Relaxed surfaces of CuPd10Sc12Sb12Ba2S2 (Pmm2)

Miller indices refer to the conventional cell with roughly a = 4.5 Å, b = 4.5 Å, c = 44.4 Å. A slab's termination, or an adsorbate's site, needn't be the most stable one. Unless it was free, the lattice is the bulk crystal's, which may come from another functional.

A (110) slab with Ba6S6Sb16Sc12 beyond the crystal's formula (Ba12Cu3Pd30S12Sb52Sc48), relaxed in r2SCAN:
157
Lattice="6.3022 0 0 0 44.3289 0 0 0 31.5555" pbc="T T F"
Ba 1.342 20.605 7.753
Ba 4.481 23.995 7.803
S 4.484 20.969 7.896
S 1.326 23.542 7.891
Sb 2.904 27.833 9.025
Sb 0.487 15.642 9.277
Sb 1.602 1.55 10.902
Sb 4.749 4.701 10.909
Sb 1.619 7.818 10.922
Sb 4.75 10.989 10.944
Ba 4.53 20.633 10.855
Ba 1.458 23.886 10.857
Sb 1.61 33.324 10.913
Sb 4.761 36.457 10.905
Sb 1.603 39.599 10.903
Sb 4.752 42.74 10.902
S 1.358 20.123 10.975
S 4.607 24.194 11.013
Sc 1.704 30.163 10.988
Sb 4.764 30.166 10.996
Sc 4.748 1.542 11.07
Sc 1.584 4.668 11.076
Sc 4.76 7.851 11.097
Sc 1.512 10.85 11.107
Sb 1.901 14.038 11.123
Sc 4.898 14.35 11.054
Sc 4.751 33.263 11.071
Sc 1.599 36.435 11.061
Sc 4.745 39.578 11.064
Sc 1.595 42.724 11.066
Sc 4.624 26.896 11.199
Sb 4.46 17.339 11.329
Sb 1.309 27.207 11.274
Sc 1.314 17.526 11.365
Pd 3.176 3.121 12.621
Pd 0.025 6.269 12.631
Pd 0.046 12.623 12.622
Pd 0.054 31.754 12.633
Pd 3.187 34.893 12.617
Pd 0.03 38.032 12.616
Pd 3.178 41.17 12.617
Pd 0.026 44.31 12.618
Pd 3.171 9.413 12.656
Cu 3.127 15.72 12.798
Pd 3.163 28.593 12.763
Ba 1.552 20.624 14.136
Sc 1.6 1.547 14.159
Sb 4.752 1.549 14.198
Sb 1.601 4.691 14.201
Sc 4.752 4.69 14.16
Sc 1.595 7.838 14.175
Sb 4.755 7.845 14.212
Sb 1.598 11.009 14.213
Sc 4.758 11.018 14.154
Sc 1.565 14.16 14.233
Sb 4.758 14.236 14.214
Sc 4.701 17.696 14.224
S 4.706 20.342 14.232
Ba 4.725 23.694 14.154
S 1.578 23.967 14.193
Sb 1.581 30.166 14.232
Sc 4.762 30.164 14.19
Sc 1.611 33.315 14.165
Sb 4.761 33.316 14.198
Sb 1.605 36.457 14.196
Sc 4.754 36.455 14.157
Sc 1.601 39.595 14.158
Sb 4.754 39.597 14.197
Sb 1.601 42.737 14.197
Sc 4.751 42.735 14.158
Sb 1.552 17.247 14.309
Sc 1.646 26.711 14.298
Sb 4.76 26.994 14.255
Pd 0.023 3.122 15.778
Pd 3.174 6.265 15.778
Pd 0.023 9.436 15.778
Pd 3.174 12.602 15.778
Cu 0.023 15.74 15.778
Pd 0.023 28.57 15.778
Pd 3.174 31.764 15.778
Pd 0.023 34.9 15.778
Pd 3.174 38.034 15.778
Pd 0.023 41.172 15.778
Pd 3.174 44.31 15.778
Sb 4.796 17.247 17.246
Sb 1.594 7.845 17.343
Sb 4.75 11.009 17.343
Sb 1.59 14.236 17.341
Sc 4.783 14.16 17.323
Sc 1.647 17.696 17.331
S 1.643 20.342 17.324
Sc 4.703 26.711 17.257
Sb 1.588 26.994 17.301
Sb 4.767 30.166 17.324
Sb 1.597 1.549 17.357
Sc 4.749 1.547 17.396
Sc 1.597 4.69 17.395
Sb 4.747 4.691 17.355
Sc 4.754 7.838 17.38
Sc 1.591 11.018 17.401
Ba 4.797 20.624 17.419
Ba 1.623 23.694 17.402
S 4.77 23.967 17.363
Sc 1.586 30.164 17.366
Sb 1.588 33.316 17.357
Sc 4.738 33.315 17.391
Sc 1.595 36.455 17.399
Sb 4.744 36.457 17.359
Sb 1.595 39.597 17.359
Sc 4.747 39.595 17.397
Sc 1.597 42.735 17.398
Sb 4.747 42.737 17.359
Cu 3.222 15.72 18.757
Pd 3.185 28.593 18.792
Pd 3.172 3.121 18.934
Pd 0.021 6.269 18.925
Pd 3.178 9.413 18.9
Pd 0 12.623 18.934
Pd 6.295 31.754 18.923
Pd 3.162 34.893 18.939
Pd 0.017 38.032 18.939
Pd 3.171 41.17 18.939
Pd 0.021 44.31 18.937
Sb 1.889 17.339 20.227
Sc 5.034 17.526 20.191
Sb 5.04 27.207 20.281
Sc 4.836 10.85 20.448
Sb 4.447 14.038 20.433
Sc 1.724 26.896 20.356
Sc 1.6 1.542 20.486
Sc 4.765 4.668 20.48
Sc 1.588 7.851 20.459
Sc 1.45 14.35 20.501
S 1.741 24.194 20.542
Sc 1.597 33.263 20.485
Sc 4.749 36.435 20.494
Sc 1.603 39.578 20.492
Sc 4.754 42.724 20.49
Sb 1.599 4.701 20.647
Sb 4.729 7.818 20.633
Sb 1.599 10.989 20.611
S 4.991 20.123 20.581
Sb 1.584 30.166 20.56
Sc 4.645 30.163 20.567
Sb 4.738 33.324 20.643
Sb 4.747 1.55 20.653
Ba 1.818 20.633 20.701
Ba 4.891 23.886 20.698
Sb 1.588 36.457 20.65
Sb 4.745 39.599 20.653
Sb 1.596 42.74 20.653
Sb 5.861 15.642 22.278
Sb 3.444 27.833 22.53
S 1.864 20.969 23.659
S 5.023 23.542 23.665
Ba 5.007 20.605 23.803
Ba 1.867 23.995 23.753

A (110) slab with Ba6Cu2S6Sb12Sc12 beyond the crystal's formula (Ba12Cu5Pd30S12Sb48Sc48), relaxed in r2SCAN:
155
Lattice="6.3022 0 0 0 44.3289 0 0 0 31.5555" pbc="T T F"
Ba 1.581 20.563 7.841
Ba 4.759 23.825 7.821
S 4.735 20.874 7.927
S 1.602 23.511 7.897
Cu 0.072 15.883 10.199
Sb 1.59 1.595 10.894
Sb 4.738 4.733 10.897
Sb 1.583 7.872 10.909
Sb 4.721 10.996 10.936
Ba 4.712 20.579 10.932
Ba 1.642 23.969 10.908
Sb 1.595 33.385 10.913
Sb 4.748 36.514 10.898
Sb 1.593 39.655 10.894
Sb 4.744 42.788 10.894
Sb 1.63 14.177 11.015
S 1.545 20.221 11.023
S 4.796 24.365 10.978
Sb 4.766 30.192 10.979
Sc 4.74 1.577 11.062
Sc 1.585 4.709 11.068
Sc 4.723 7.839 11.086
Sc 1.527 10.938 11.125
Sb 4.552 17.23 11.13
Sb 1.578 27.282 11.07
Sc 1.678 30.264 11.148
Sc 4.736 33.333 11.091
Sc 1.594 36.501 11.065
Sc 4.74 39.633 11.061
Sc 1.591 42.772 11.06
Sc 4.55 14.009 11.211
Sc 4.953 27.002 11.42
Sc 1.579 17.678 11.482
Pd 0.022 0.022 12.614
Pd 3.172 3.155 12.616
Pd 0.019 6.29 12.622
Pd 3.163 9.426 12.647
Pd 0.03 31.809 12.647
Pd 3.178 34.949 12.62
Pd 0.023 38.084 12.615
Pd 3.173 41.217 12.614
Pd 0.014 12.59 12.663
Cu 3.155 15.746 12.769
Pd 3.211 28.665 12.755
Sc 1.598 1.584 14.157
Sb 4.749 1.587 14.195
Sb 1.598 4.721 14.197
Sc 4.748 4.717 14.159
Sc 1.594 7.854 14.169
Sb 4.751 7.862 14.205
Sb 1.601 11.018 14.222
Sc 4.74 11.016 14.179
Sc 1.58 14.176 14.198
Sb 4.752 14.248 14.245
Sc 4.73 17.687 14.223
S 4.728 20.364 14.187
Ba 1.583 20.65 14.199
Ba 4.752 23.734 14.17
S 1.597 24.039 14.178
Sc 1.575 26.792 14.163
Sb 1.592 30.206 14.232
Sc 4.773 30.232 14.206
Sc 1.602 33.373 14.167
Sb 4.749 33.381 14.204
Sb 1.6 36.516 14.196
Sc 4.751 36.514 14.157
Sc 1.599 39.647 14.156
Sb 4.75 39.65 14.195
Sb 1.598 42.783 14.195
Sc 4.749 42.78 14.156
Sb 1.593 17.29 14.343
Sb 4.721 27.04 14.317
Pd 3.174 0.022 15.778
Pd 0.023 3.155 15.778
Pd 3.174 6.289 15.778
Pd 0.023 9.437 15.778
Pd 3.174 12.613 15.778
Cu 0.023 15.757 15.778
Pd 0.023 28.624 15.778
Pd 3.174 31.814 15.778
Pd 0.023 34.955 15.778
Pd 3.174 38.086 15.778
Pd 0.023 41.218 15.778
Sb 4.755 17.29 17.213
Sb 1.628 27.04 17.238
Sb 4.748 11.018 17.334
Sb 1.596 14.248 17.31
Sc 1.619 17.687 17.333
Sb 4.756 30.206 17.323
Sb 1.599 1.587 17.36
Sc 4.751 1.584 17.399
Sc 1.6 4.717 17.397
Sb 4.751 4.721 17.358
Sb 1.598 7.862 17.35
Sc 4.755 7.854 17.386
Sc 1.609 11.016 17.377
Sc 4.769 14.176 17.358
S 1.62 20.364 17.369
Ba 4.765 20.65 17.356
Ba 1.597 23.734 17.386
S 4.752 24.039 17.378
Sc 4.774 26.792 17.392
Sc 1.575 30.232 17.35
Sb 1.599 33.381 17.352
Sc 4.747 33.373 17.388
Sc 1.598 36.514 17.398
Sb 4.749 36.516 17.36
Sb 1.598 39.65 17.361
Sc 4.75 39.647 17.399
Sc 1.599 42.78 17.4
Sb 4.75 42.783 17.361
Cu 3.194 15.746 18.787
Pd 3.137 28.665 18.8
Pd 0.024 0.022 18.941
Pd 3.177 3.155 18.94
Pd 0.027 6.29 18.933
Pd 3.186 9.426 18.908
Pd 0.032 12.59 18.893
Pd 0.016 31.809 18.909
Pd 3.171 34.949 18.935
Pd 0.023 38.084 18.941
Pd 3.175 41.217 18.941
Sc 4.769 17.678 20.073
Sc 1.395 27.002 20.136
Sc 1.798 14.009 20.345
Sc 4.822 10.938 20.431
Sb 1.797 17.23 20.426
Sc 4.671 30.264 20.407
Sc 1.608 1.577 20.493
Sc 4.764 4.709 20.488
Sc 1.626 7.839 20.47
Sb 4.718 14.177 20.54
S 4.804 20.221 20.532
Sb 4.77 27.282 20.485
Sc 1.612 33.333 20.465
Sc 4.754 36.501 20.49
Sc 1.609 39.633 20.494
Sc 4.758 42.772 20.495
Sb 4.765 7.872 20.646
Sb 1.627 10.996 20.619
Ba 1.636 20.579 20.623
Ba 4.706 23.969 20.647
S 1.552 24.365 20.578
Sb 1.583 30.192 20.577
Sb 4.754 33.385 20.643
Sb 4.758 1.595 20.662
Sb 1.61 4.733 20.659
Sb 1.6 36.514 20.658
Sb 4.755 39.655 20.661
Sb 1.605 42.788 20.662
Cu 6.276 15.883 21.356
S 1.614 20.874 23.629
Ba 4.768 20.563 23.715
S 4.746 23.511 23.659
Ba 1.59 23.825 23.735

A (110) slab with Ba6Pd2S6Sb14Sc12 beyond the crystal's formula (Ba12Cu3Pd32S12Sb50Sc48), relaxed in r2SCAN:
157
Lattice="6.3022 0 0 0 44.3289 0 0 0 31.5555" pbc="T T F"
Ba 1.485 20.419 7.78
Ba 4.66 23.763 7.813
S 4.629 20.692 7.899
S 1.482 23.311 7.905
Sb 3.615 27.096 8.747
Pd 5.795 28.412 9.877
Ba 1.645 23.884 10.821
Sb 1.593 1.647 10.892
Sb 4.743 4.781 10.891
Sb 1.589 7.924 10.896
Sb 4.742 11.056 10.911
Ba 4.645 20.466 10.868
Sb 1.642 27.287 10.878
Sb 4.738 36.581 10.915
Sb 1.594 39.708 10.9
Sb 4.745 42.843 10.894
S 1.474 19.875 10.998
Sb 1.579 33.451 10.953
Sc 4.741 1.627 11.058
Sc 1.59 4.761 11.06
Sc 4.733 7.888 11.068
Sc 1.578 11.04 11.109
Sb 1.63 14.278 11.075
S 4.804 23.876 11.118
Sc 1.579 30.322 11.111
Sb 4.616 30.414 11.055
Sc 4.785 33.465 11.099
Sc 1.589 36.548 11.081
Sc 4.742 39.693 11.064
Sc 1.59 42.823 11.06
Sc 4.636 14.12 11.183
Sb 4.651 17.074 11.16
Sc 4.794 26.554 11.3
Sc 1.323 17.355 11.477
Pd 0.022 0.077 12.613
Pd 3.174 3.209 12.612
Pd 0.023 6.34 12.613
Pd 3.172 9.477 12.626
Pd 3.175 35.005 12.644
Pd 0.022 38.141 12.62
Pd 3.174 41.275 12.615
Pd 0.014 12.621 12.657
Pd 3.117 28.58 12.714
Pd 0.022 31.848 12.682
Cu 3.161 15.737 12.811
Ba 1.568 20.607 14.128
S 1.623 24.004 14.146
Sc 1.599 1.637 14.155
Sb 4.75 1.641 14.194
Sb 1.599 4.771 14.195
Sc 4.75 4.767 14.155
Sc 1.599 7.896 14.158
Sb 4.75 7.902 14.198
Sb 1.599 11.036 14.213
Sc 4.747 11.037 14.17
Sc 1.574 14.166 14.219
Sc 4.763 17.645 14.198
S 4.717 20.273 14.222
Ba 4.768 23.674 14.224
Sc 1.651 26.763 14.228
Sb 4.764 27.027 14.247
Sb 1.578 30.195 14.223
Sc 4.742 30.199 14.187
Sc 1.608 33.404 14.187
Sb 4.742 33.411 14.224
Sb 1.595 36.568 14.204
Sc 4.75 36.563 14.168
Sc 1.598 39.702 14.158
Sb 4.749 39.706 14.197
Sb 1.599 42.839 14.195
Sc 4.75 42.835 14.156
Sb 4.753 14.241 14.255
Sb 1.599 17.254 14.348
Pd 3.174 0.078 15.778
Pd 0.023 3.208 15.778
Pd 3.174 6.337 15.778
Pd 0.023 9.467 15.778
Pd 3.174 12.609 15.778
Cu 0.023 15.753 15.778
Pd 0.023 28.599 15.778
Pd 3.174 31.8 15.778
Pd 0.023 35 15.778
Pd 3.174 38.144 15.778
Pd 0.023 41.276 15.778
Sb 4.749 17.254 17.208
Sb 4.75 11.036 17.343
Sb 1.595 14.241 17.3
Sc 4.775 14.166 17.336
S 1.631 20.273 17.334
Ba 1.58 23.674 17.332
Sc 4.698 26.763 17.328
Sb 1.584 27.027 17.309
Sb 4.77 30.195 17.332
Sb 1.607 33.411 17.332
Sb 1.599 1.641 17.361
Sc 4.75 1.637 17.4
Sc 1.598 4.767 17.4
Sb 4.75 4.771 17.361
Sb 1.599 7.902 17.358
Sc 4.749 7.896 17.398
Sc 1.602 11.037 17.386
Sc 1.586 17.645 17.358
Ba 4.78 20.607 17.428
S 4.726 24.004 17.409
Sc 1.607 30.199 17.369
Sc 4.741 33.404 17.369
Sc 1.598 36.563 17.388
Sb 4.754 36.568 17.351
Sb 1.599 39.706 17.359
Sc 4.75 39.702 17.397
Sc 1.599 42.835 17.399
Sb 4.75 42.839 17.361
Cu 3.188 15.737 18.745
Pd 3.232 28.58 18.841
Pd 0.024 0.077 18.943
Pd 3.175 3.209 18.943
Pd 0.023 6.34 18.942
Pd 3.177 9.477 18.929
Pd 0.032 12.621 18.898
Pd 0.025 31.848 18.874
Pd 3.173 35.005 18.912
Pd 0.024 38.141 18.935
Pd 3.175 41.275 18.941
Sc 5.025 17.355 20.079
Sc 1.554 26.554 20.255
Sc 4.771 11.04 20.446
Sc 1.712 14.12 20.373
Sb 1.697 17.074 20.395
S 1.544 23.876 20.437
Sc 4.769 30.322 20.444
Sc 1.608 1.627 20.497
Sc 4.759 4.761 20.495
Sc 1.616 7.888 20.487
Sb 4.719 14.278 20.48
Sb 1.733 30.414 20.501
Sc 1.563 33.465 20.456
Sc 4.759 36.548 20.474
Sc 1.606 39.693 20.492
Sc 4.759 42.823 20.496
Sb 1.606 11.056 20.644
S 4.874 19.875 20.558
Sb 4.77 33.451 20.603
Sb 1.611 36.581 20.641
Sb 4.755 1.647 20.664
Sb 1.605 4.781 20.665
Sb 4.759 7.924 20.66
Ba 1.704 20.466 20.687
Ba 4.704 23.884 20.735
Sb 4.706 27.287 20.678
Sb 4.754 39.708 20.656
Sb 1.603 42.843 20.661
Pd 0.554 28.412 21.679
Sb 2.734 27.096 22.808
S 1.72 20.692 23.657
S 4.866 23.311 23.651
Ba 1.688 23.763 23.742
Ba 4.863 20.419 23.776

A (110) slab with Ba6Cu2S6Sb14Sc12 beyond the crystal's formula (Ba12Cu5Pd30S12Sb50Sc48), relaxed in r2SCAN:
157
Lattice="6.3022 0 0 0 44.3289 0 0 0 31.5555" pbc="T T F"
Ba 1.674 20.811 7.618
S 4.799 21.22 7.807
Ba 4.816 24.131 7.786
S 1.654 23.845 7.868
Sb 1.055 17.531 8.483
Cu 0.167 15.784 9.971
Ba 4.899 20.395 10.64
Sb 1.593 1.561 10.888
Sb 4.74 4.69 10.891
Sb 1.586 7.821 10.907
Ba 1.697 23.925 10.854
Sb 1.596 33.39 10.912
Sb 4.75 36.51 10.894
Sb 1.596 39.64 10.89
Sb 4.747 42.764 10.888
Sb 4.727 10.95 10.957
S 4.841 24.485 10.987
Sb 4.767 30.213 10.982
Sc 4.744 1.549 11.052
Sc 1.588 4.674 11.057
Sc 4.73 7.81 11.078
Sc 1.521 10.911 11.129
Sb 1.605 14.053 11.094
S 1.741 20.478 11.128
Sb 1.59 27.286 11.105
Sc 1.67 30.257 11.15
Sc 4.735 33.33 11.083
Sc 1.593 36.493 11.055
Sc 4.74 39.619 11.051
Sc 1.593 42.751 11.05
Sc 4.624 14.013 11.186
Sb 4.628 17.061 11.193
Sc 1.689 17.865 11.165
Sc 4.988 27.029 11.427
Pd 3.172 3.119 12.609
Pd 0.017 6.245 12.614
Pd 3.155 9.376 12.646
Pd 0.034 31.82 12.647
Pd 3.179 34.952 12.615
Pd 0.024 38.078 12.609
Pd 3.174 41.201 12.608
Pd 0.022 44.324 12.608
Pd 6.28 12.529 12.713
Cu 3.088 15.679 12.749
Pd 3.223 28.686 12.762
S 4.766 20.255 14.146
Ba 4.76 23.74 14.1
Sc 1.598 1.552 14.155
Sb 4.749 1.555 14.192
Sb 1.596 4.678 14.193
Sc 4.748 4.675 14.156
Sc 1.592 7.8 14.167
Sb 4.746 7.807 14.2
Sc 4.725 10.945 14.196
Sb 1.591 10.959 14.227
Sc 1.545 14.124 14.232
Sb 4.727 14.213 14.244
Sc 4.757 17.638 14.169
Ba 1.615 20.655 14.198
S 1.602 24.041 14.225
Sc 1.578 26.795 14.163
Sb 1.595 30.216 14.234
Sc 4.779 30.244 14.21
Sc 1.603 33.379 14.167
Sb 4.75 33.387 14.202
Sb 1.601 36.514 14.193
Sc 4.751 36.511 14.156
Sc 1.599 39.635 14.155
Sb 4.751 39.638 14.192
Sb 1.599 42.761 14.192
Sc 4.75 42.758 14.154
Sb 1.588 17.242 14.265
Sb 4.719 27.05 14.324
Pd 0.023 3.117 15.778
Pd 3.174 6.238 15.778
Pd 0.023 9.368 15.778
Pd 3.174 12.565 15.778
Cu 0.023 15.763 15.778
Pd 0.023 28.633 15.778
Pd 3.174 31.826 15.778
Pd 0.023 34.959 15.778
Pd 3.174 38.081 15.778
Pd 0.023 41.202 15.778
Pd 3.174 44.324 15.778
Sb 1.629 27.05 17.232
Sb 4.758 10.959 17.328
Sc 4.803 14.124 17.324
Sb 1.622 14.213 17.311
Sb 4.761 17.242 17.291
S 4.747 24.041 17.331
Sc 1.57 30.244 17.346
Sb 4.754 30.216 17.321
Sb 1.6 1.555 17.364
Sc 4.751 1.552 17.401
Sc 1.601 4.675 17.4
Sb 4.752 4.678 17.363
Sb 1.602 7.807 17.356
Sc 4.756 7.8 17.388
Sc 1.624 10.945 17.359
Sc 1.592 17.638 17.387
S 1.582 20.255 17.409
Ba 4.734 20.655 17.358
Sc 4.771 26.795 17.393
Sb 1.598 33.387 17.353
Sc 4.745 33.379 17.388
Sc 1.597 36.511 17.4
Sb 4.748 36.514 17.362
Sb 1.598 39.638 17.364
Sc 4.749 39.635 17.401
Sc 1.599 42.758 17.401
Sb 4.75 42.761 17.364
Ba 1.588 23.74 17.456
Pd 0.068 12.529 18.842
Cu 3.261 15.679 18.806
Pd 3.126 28.686 18.793
Pd 3.177 3.119 18.947
Pd 0.029 6.245 18.941
Pd 3.194 9.376 18.909
Pd 0.012 31.82 18.908
Pd 3.169 34.952 18.94
Pd 0.022 38.078 18.947
Pd 3.174 41.201 18.948
Pd 0.024 44.324 18.948
Sc 1.36 27.029 20.128
Sc 4.827 10.911 20.427
Sc 1.725 14.013 20.37
Sb 1.72 17.061 20.363
Sc 4.659 17.865 20.39
S 4.607 20.478 20.428
Sc 4.678 30.257 20.406
Sc 1.605 1.549 20.504
Sc 4.761 4.674 20.499
Sc 1.619 7.81 20.477
Sb 4.743 14.053 20.462
Sb 4.758 27.286 20.45
Sc 1.614 33.33 20.472
Sc 4.755 36.493 20.5
Sc 1.608 39.619 20.505
Sc 4.756 42.751 20.505
Sb 4.763 7.821 20.649
Sb 1.622 10.95 20.599
S 1.507 24.485 20.568
Sb 1.582 30.213 20.573
Sb 4.753 33.39 20.643
Sb 4.755 1.561 20.668
Sb 1.608 4.69 20.665
Ba 4.651 23.925 20.701
Sb 1.598 36.51 20.662
Sb 4.753 39.64 20.666
Sb 1.602 42.764 20.667
Ba 1.45 20.395 20.916
Cu 6.181 15.784 21.584
Sb 5.293 17.531 23.073
S 1.549 21.22 23.749
S 4.694 23.845 23.688
Ba 1.532 24.131 23.77
Ba 4.674 20.811 23.938

A (110) slab with Ba6Pd2S6Sb12Sc10 beyond the crystal's formula (Ba12Cu3Pd32S12Sb48Sc46), relaxed in r2SCAN:
153
Lattice="6.3022 0 0 0 44.3289 0 0 0 31.5555" pbc="T T F"
Ba 1.569 20.541 7.843
Ba 4.753 23.792 7.833
S 4.726 20.839 7.918
S 1.597 23.485 7.913
Pd 3.15 0.028 9.807
Sb 1.477 1.744 10.898
Sb 4.7 4.801 10.943
Ba 4.675 20.424 10.911
Ba 1.641 23.982 10.908
Sb 1.596 33.355 10.912
Sb 4.759 36.461 10.905
Sb 1.603 39.582 10.916
Sb 4.834 42.647 10.887
Sb 1.519 7.933 10.995
S 1.516 19.982 10.997
S 4.794 24.384 10.974
Sb 4.765 30.168 10.976
Sc 4.762 1.709 11.077
Sc 1.586 4.865 11.062
Sc 4.68 7.896 11.075
Sb 4.811 11.042 11.062
Sb 1.705 14.381 11.139
Sb 1.577 27.274 11.063
Sc 1.684 30.251 11.144
Sc 4.739 33.309 11.088
Sc 1.6 36.474 11.071
Sc 4.718 39.545 11.064
Sc 1.551 42.684 11.073
Sc 4.687 14.143 11.162
Sb 4.7 17.131 11.182
Sc 4.957 27.004 11.409
Sc 1.373 17.376 11.473
Pd 0.011 0.022 12.588
Pd 3.133 3.189 12.624
Pd 3.212 9.447 12.626
Pd 0.03 31.781 12.645
Pd 3.178 34.914 12.623
Pd 0.02 38.039 12.632
Pd 3.189 41.183 12.617
Pd 6.29 6.325 12.659
Pd 6.277 12.723 12.672
Cu 3.205 15.815 12.84
Pd 3.21 28.644 12.756
Sc 1.587 1.6 14.149
Sc 1.588 7.938 14.149
Sb 1.606 11.069 14.141
Sc 4.748 42.782 14.148
Sb 4.735 1.601 14.189
Sb 1.578 4.766 14.212
Sc 4.731 4.752 14.176
Sb 4.737 7.914 14.234
Sc 4.743 11.068 14.16
Sc 1.595 14.176 14.188
Sc 4.791 17.683 14.198
S 4.733 20.36 14.188
Ba 1.58 20.65 14.152
Ba 4.752 23.727 14.155
S 1.597 24.009 14.176
Sc 1.574 26.791 14.164
Sb 1.592 30.185 14.232
Sc 4.773 30.212 14.205
Sc 1.602 33.346 14.168
Sb 4.75 33.351 14.204
Sb 1.603 36.484 14.202
Sc 4.748 36.483 14.166
Sc 1.598 39.627 14.162
Sb 4.756 39.627 14.203
Sb 1.599 42.781 14.187
Sb 4.771 14.295 14.272
Sb 4.723 27.024 14.317
Sb 1.617 17.304 14.364
Pd 3.174 0.018 15.778
Pd 0.023 3.153 15.778
Pd 3.174 6.319 15.778
Pd 0.023 9.513 15.778
Pd 3.174 12.66 15.778
Cu 0.023 15.799 15.778
Pd 0.023 28.607 15.778
Pd 3.174 31.786 15.778
Pd 0.023 34.92 15.778
Pd 3.174 38.06 15.778
Pd 0.023 41.213 15.778
Sb 4.731 17.304 17.191
Sb 1.626 27.024 17.239
Sb 4.77 4.766 17.344
Sb 1.612 7.914 17.322
Sb 1.577 14.295 17.283
Sb 4.756 30.185 17.324
Sb 1.614 1.601 17.367
Sc 4.761 1.6 17.406
Sc 1.617 4.752 17.379
Sc 4.761 7.938 17.407
Sc 1.605 11.068 17.395
Sb 4.742 11.069 17.415
Sc 4.754 14.176 17.368
Sc 1.558 17.683 17.358
S 1.616 20.36 17.368
Ba 4.769 20.65 17.403
Ba 1.597 23.727 17.401
S 4.752 24.009 17.38
Sc 4.775 26.791 17.391
Sc 1.576 30.212 17.351
Sc 4.747 33.346 17.388
Sb 1.598 33.351 17.352
Sc 1.6 36.483 17.39
Sb 4.745 36.484 17.354
Sb 1.593 39.627 17.353
Sc 4.751 39.627 17.393
Sc 1.601 42.782 17.408
Sb 4.749 42.781 17.369
Cu 3.144 15.815 18.715
Pd 3.139 28.644 18.799
Pd 3.215 3.189 18.932
Pd 0.059 6.325 18.897
Pd 3.137 9.447 18.93
Pd 0.071 12.723 18.884
Pd 0.016 31.781 18.911
Pd 3.171 34.914 18.932
Pd 0.027 38.039 18.924
Pd 3.159 41.183 18.938
Pd 0.035 0.022 18.967
Sc 4.976 17.376 20.082
Sc 1.391 27.004 20.146
Sc 1.662 14.143 20.394
Sb 4.643 14.381 20.417
Sb 1.649 17.131 20.373
Sc 4.665 30.251 20.412
Sc 1.586 1.709 20.478
Sc 4.763 4.865 20.494
Sc 1.668 7.896 20.481
Sb 1.537 11.042 20.494
Sb 4.771 27.274 20.492
Sc 1.609 33.309 20.467
Sc 4.749 36.474 20.484
Sc 1.63 39.545 20.492
Sc 4.797 42.684 20.483
Sb 1.648 4.801 20.613
Sb 4.83 7.933 20.561
S 4.832 19.982 20.559
Ba 1.673 20.424 20.645
Ba 4.708 23.982 20.648
S 1.554 24.384 20.582
Sb 1.583 30.168 20.579
Sb 4.752 33.355 20.643
Sb 4.745 39.582 20.64
Sb 4.872 1.744 20.658
Sb 1.59 36.461 20.651
Sb 1.514 42.647 20.668
Pd 3.198 0.028 21.748
S 1.623 20.839 23.638
S 4.752 23.485 23.643
Ba 4.78 20.541 23.713
Ba 1.596 23.792 23.723
